Relaxed crystal structures

PmH3 (Fm-3m), relaxed in r2SCAN:
{"group": "Fm-3m", "cell": {"a": 5.356}, "sites": [["Pm", "4a", 0, 0, 0], ["H", "4b", 0.5, 0.5, 0.5], ["H", "8c", 0.25, 0.25, 0.25]]}

Th2AlH4 (I4/mcm), relaxed in r2SCAN:
{"group": "I4/mcm", "cell": {"a": 7.643, "c": 6.499}, "sites": [["Th", "8h", 0.1644, 0.6644, 0], ["Al", "4a", 0, 0, 0.25], ["H", "16l", 0.3708, 0.8708, 0.15]]}

ScH3 (P63/mmc), relaxed in r2SCAN:
{"group": "P6_3/mmc", "cell": {"a": 3.349, "c": 6.083}, "sites": [["Sc", "2c", "1/3", "2/3", 0.25], ["H", "2b", 0, 0, 0.25], ["H", "4f", "1/3", "2/3", 0.5916]]}

LaPtH3 (P-6m2), relaxed in r2SCAN:
{"group": "P-6m2", "cell": {"a": 4.05, "c": 4.849}, "sites": [["La", "1a", 0, 0, 0], ["Pt", "1d", "1/3", "2/3", 0.5], ["H", "2h", "1/3", "2/3", 0.1662], ["H", "1e", "2/3", "1/3", 0]]}

YPdH3 (P-6m2), relaxed in r2SCAN:
{"group": "P-6m2", "cell": {"a": 3.64, "c": 5.108}, "sites": [["Y", "1a", 0, 0, 0], ["Pd", "1d", "1/3", "2/3", 0.5], ["H", "2h", "1/3", "2/3", 0.1798], ["H", "1e", "2/3", "1/3", 0]]}

LaPdH3 (P-6m2), relaxed in r2SCAN:
{"group": "P-6m2", "cell": {"a": 4.005, "c": 5.045}, "sites": [["La", "1a", 0, 0, 0], ["Pd", "1d", "1/3", "2/3", 0.5], ["H", "2h", "1/3", "2/3", 0.1755], ["H", "1e", "2/3", "1/3", 0]]}

ThIrH3 (P-6m2), relaxed in r2SCAN:
{"group": "P-6m2", "cell": {"a": 3.971, "c": 4.579}, "sites": [["Th", "1a", 0, 0, 0], ["Ir", "1d", "1/3", "2/3", 0.5], ["H", "2h", "1/3", "2/3", 0.1486], ["H", "1e", "2/3", "1/3", 0]]}

SrLaPtH5 (P-6m2), relaxed in r2SCAN:
{"group": "P-6m2", "cell": {"a": 4.092, "c": 16.063}, "sites": [["La", "1a", 0, 0, 0], ["La", "1b", 0, 0, 0.5], ["Sr", "2i", "2/3", "1/3", 0.2838], ["Pt", "2h", "1/3", "2/3", 0.1494], ["H", "1e", "2/3", "1/3", 0], ["H", "2h", "1/3", "2/3", 0.0491], ["H", "2h", "1/3", "2/3", 0.2516], ["H", "2g", 0, 0, 0.3438], ["H", "2i", "2/3", "1/3", 0.4347], ["H", "1d", "1/3", "2/3", 0.5]]}

LaPtH5 (Amm2), relaxed in r2SCAN:
{"group": "Amm2", "cell": {"a": 4.774, "b": 4.03, "c": 7.749}, "sites": [["La", "2a", 0, 0, 0], ["Pt", "2b", 0.5, 0, 0.3215], ["H", "2a", 0, 0, 0.6691], ["H", "4c", 0.16, 0, 0.3213], ["H", "2b", 0.5, 0, 0.1074], ["H", "2b", 0.5, 0, 0.5285]]}

LaPtH5 (Pmc21), relaxed in r2SCAN:
{"group": "Pmc2_1", "cell": {"a": 4.834, "b": 4.225, "c": 7.179}, "sites": [["La", "2a", 0, 0.2338, 0], ["Pt", "2b", 0.5, 0.2671, 0.3292], ["H", "2a", 0, 0.2627, 0.664], ["H", "4c", 0.164, 0.264, 0.3321], ["H", "2b", 0.5, -0.0104, 0.1714], ["H", "2b", 0.5, 0.5333, 0.5015]]}

ThIrH5 (Pmc21), relaxed in r2SCAN:
{"group": "Pmc2_1", "cell": {"a": 4.586, "b": 4.12, "c": 7.074}, "sites": [["Th", "2a", 0, 0.2268, 0], ["Ir", "2b", 0.5, 0.265, 0.3278], ["H", "2a", 0, 0.2663, 0.6648], ["H", "4c", 0.1478, 0.2686, 0.3319], ["H", "2b", 0.5, 0.0035, 0.1478], ["H", "2b", 0.5, 0.5029, 0.526]]}

ThRhH5 (Pmc21), relaxed in r2SCAN:
{"group": "Pmc2_1", "cell": {"a": 4.63, "b": 4.139, "c": 6.892}, "sites": [["Th", "2a", 0, 0.2326, 0], ["Rh", "2b", 0.5, 0.2749, 0.3227], ["H", "2a", 0, 0.2616, 0.6623], ["H", "4c", 0.1521, 0.2644, 0.3342], ["H", "2b", 0.5, 0.0029, 0.145], ["H", "2b", 0.5, 0.521, 0.5245]]}

ThRhH5 (P21), relaxed in r2SCAN:
{"group": "P2_1", "cell": {"a": 4.23, "b": 7.159, "c": 4.502, "beta": 101.6}, "sites": [["Th", "2a", 0.1979, 0, 0.4109], ["Rh", "2a", 0.2833, 0.3217, 0.9761], ["H", "2a", 0.0064, 0.6665, 0.1117], ["H", "2a", 0.1518, 0.3636, 0.2939], ["H", "2a", 0.2898, 0.6746, 0.5858], ["H", "2a", 0.4423, 0.2644, 0.6882], ["H", "2a", 0.4349, -0.0128, 0.943]]}

AcPtH5 (P21), relaxed in r2SCAN:
{"group": "P2_1", "cell": {"a": 4.4, "b": 7.521, "c": 4.934, "beta": 97.65}, "sites": [["Ac", "2a", 0.2247, 0, 0.4467], ["Pt", "2a", 0.2743, 0.3299, 0.9946], ["H", "2a", 0.0043, 0.6859, 0.0481], ["H", "2a", 0.2115, 0.3608, 0.3098], ["H", "2a", 0.2712, 0.6682, 0.5424], ["H", "2a", 0.3331, 0.3012, 0.6796], ["H", "2a", 0.4554, 0.9854, 0.9673]]}

SmPtH5 (Pmc21), relaxed in r2SCAN:
{"group": "Pmc2_1", "cell": {"a": 4.807, "b": 4.078, "c": 6.826}, "sites": [["Sm", "2a", 0, 0.238, 0], ["Pt", "2b", 0.5, 0.2676, 0.3263], ["H", "2a", 0, 0.2583, 0.6637], ["H", "2b", 0.5, 0.0221, 0.6618], ["H", "2b", 0.5, 0.4545, 0.0084], ["H", "4c", 0.1628, 0.2603, 0.3322]]}

PrPtH5 (Pmc21), relaxed in r2SCAN:
{"group": "Pmc2_1", "cell": {"a": 4.834, "b": 4.163, "c": 7.045}, "sites": [["Pr", "2a", 0, 0.2366, 0], ["Pt", "2b", 0.5, 0.2678, 0.3274], ["H", "2a", 0, 0.2602, 0.6636], ["H", "4c", 0.1645, 0.2624, 0.3318], ["H", "2b", 0.5, -0.0129, 0.1664], ["H", "2b", 0.5, 0.5364, 0.5048]]}

ThPtH6 (P-6), relaxed in r2SCAN:
{"group": "P-6", "cell": {"a": 4.259, "c": 4.52}, "sites": [["Th", "1a", 0, 0, 0], ["Pt", "1d", "1/3", "2/3", 0.5], ["H", "2h", "1/3", "2/3", 0.1437], ["H", "1e", "2/3", "1/3", 0], ["H", "3k", 0.7301, 0.6659, 0.5]]}

ThRhH6 (P-6), relaxed in r2SCAN:
{"group": "P-6", "cell": {"a": 4.076, "c": 4.664}, "sites": [["Th", "1a", 0, 0, 0], ["Rh", "1d", "1/3", "2/3", 0.5], ["H", "2h", "1/3", "2/3", 0.153], ["H", "1e", "2/3", "1/3", 0], ["H", "3k", 0.7572, 0.6708, 0.5]]}

LaPtH5 (P21), relaxed in r2SCAN:
{"group": "P2_1", "cell": {"a": 4.252, "b": 7.228, "c": 4.835, "beta": 97.24}, "sites": [["La", "2a", 0.2244, 0, 0.4513], ["Pt", "2a", 0.2755, 0.3295, 0.9923], ["H", "2a", 0.0148, 0.6815, 0.0473], ["H", "2a", 0.215, 0.3585, 0.3161], ["H", "2a", 0.2711, 0.6675, 0.5392], ["H", "2a", 0.3307, 0.3039, 0.6686], ["H", "2a", 0.4444, 0.9918, 0.9703]]}
